Relaxed structures: Au(001) on SnO2(101) (rutile structure)

The metal film is strained to fit the substrate, and the learned potential PET-MAD placed it. DFT then relaxed the substrate's upper half and the film's two nearest planes, with the rest of the film rigid.

The substrate's slab alone (48 O and 24 Sn atoms), relaxed in r2SCAN+rVV10:
72
Lattice="-5.7226 0 0 0 -14.2379 0 0 0 29.0642" pbc="T T F"
O -4.739 -10.986 5.5
O -1.878 -10.373 5.5
O -4.739 -6.24 5.5
O -1.878 -5.627 5.5
O -4.739 -1.494 5.5
O -1.878 -0.881 5.5
Sn -0.639 -11.682 6.372
Sn -3.501 -9.676 6.372
Sn -0.639 -6.936 6.372
Sn -3.501 -4.93 6.372
Sn -0.639 -2.191 6.372
Sn -3.501 -0.184 6.372
O -5.211 -13.33 7.063
O -2.349 -12.774 7.063
O -5.211 -8.584 7.063
O -2.349 -8.028 7.063
O -5.211 -3.838 7.063
O -2.349 -3.282 7.063
O -0.832 -10.946 8.25
O -3.694 -10.412 8.251
O -0.832 -6.2 8.25
O -3.694 -5.666 8.251
O -0.832 -1.454 8.25
O -3.694 -0.92 8.251
Sn -5.366 -14.193 8.975
Sn -2.504 -11.911 8.975
Sn -5.366 -9.447 8.975
Sn -2.504 -7.165 8.975
Sn -5.366 -4.701 8.975
Sn -2.504 -2.419 8.975
O -1.295 -13.316 9.797
O -4.156 -12.787 9.797
O -1.295 -8.57 9.797
O -4.156 -8.041 9.797
O -1.295 -3.824 9.797
O -4.156 -3.295 9.797
O -2.599 -10.969 10.83
O -5.46 -10.388 10.83
O -2.599 -6.223 10.83
O -5.46 -5.642 10.83
O -2.599 -1.477 10.83
O -5.46 -0.896 10.83
Sn -4.271 -11.819 11.648
Sn -1.41 -9.537 11.648
Sn -4.271 -7.073 11.648
Sn -1.41 -4.792 11.648
Sn -4.271 -2.327 11.648
Sn -1.41 -0.046 11.648
O -3.089 -13.327 12.368
O -0.227 -12.775 12.368
O -3.089 -8.581 12.368
O -0.227 -8.029 12.368
O -3.089 -3.836 12.368
O -0.227 -3.283 12.368
O -4.424 -10.96 13.56
O -1.563 -10.397 13.56
O -4.424 -6.214 13.56
O -1.563 -5.651 13.56
O -4.424 -1.468 13.56
O -1.563 -0.905 13.56
Sn -3.277 -14.055 14.249
Sn -0.416 -12.047 14.249
Sn -3.277 -9.309 14.249
Sn -0.416 -7.302 14.249
Sn -3.277 -4.563 14.249
Sn -0.416 -2.556 14.249
O -4.902 -13.36 15.119
O -2.041 -12.743 15.119
O -4.902 -8.614 15.119
O -2.041 -7.997 15.119
O -4.902 -3.868 15.119
O -2.041 -3.251 15.119

The strained film alone (40 Au atoms), relaxed in r2SCAN+rVV10:
40
Lattice="-5.7226 0 0 0 -14.2379 0 0 0 29.0642" pbc="T T F"
Au -5.271 -13.492 17.3
Au -2.41 -13.492 17.3
Au -5.271 -10.645 17.3
Au -2.41 -10.645 17.3
Au -5.271 -7.797 17.3
Au -2.41 -7.797 17.3
Au -5.271 -4.949 17.3
Au -2.41 -4.949 17.3
Au -5.271 -2.102 17.3
Au -2.41 -2.102 17.3
Au -3.841 -12.067 19.389
Au -0.979 -12.067 19.389
Au -3.841 -9.22 19.389
Au -0.979 -9.22 19.389
Au -3.841 -6.372 19.389
Au -0.979 -6.372 19.389
Au -3.841 -3.524 19.389
Au -0.979 -3.524 19.389
Au -3.841 -0.677 19.389
Au -0.979 -0.677 19.389
Au -5.268 -13.486 21.491
Au -2.407 -13.486 21.491
Au -5.268 -10.638 21.491
Au -2.407 -10.638 21.491
Au -5.268 -7.791 21.491
Au -2.407 -7.791 21.491
Au -5.268 -4.943 21.491
Au -2.407 -4.943 21.491
Au -5.268 -2.096 21.491
Au -2.407 -2.096 21.491
Au -3.838 -12.062 23.541
Au -0.976 -12.062 23.541
Au -3.838 -9.215 23.541
Au -0.976 -9.215 23.541
Au -3.838 -6.367 23.541
Au -0.976 -6.367 23.541
Au -3.838 -3.519 23.541
Au -0.976 -3.519 23.541
Au -3.838 -0.672 23.541
Au -0.976 -0.672 23.541
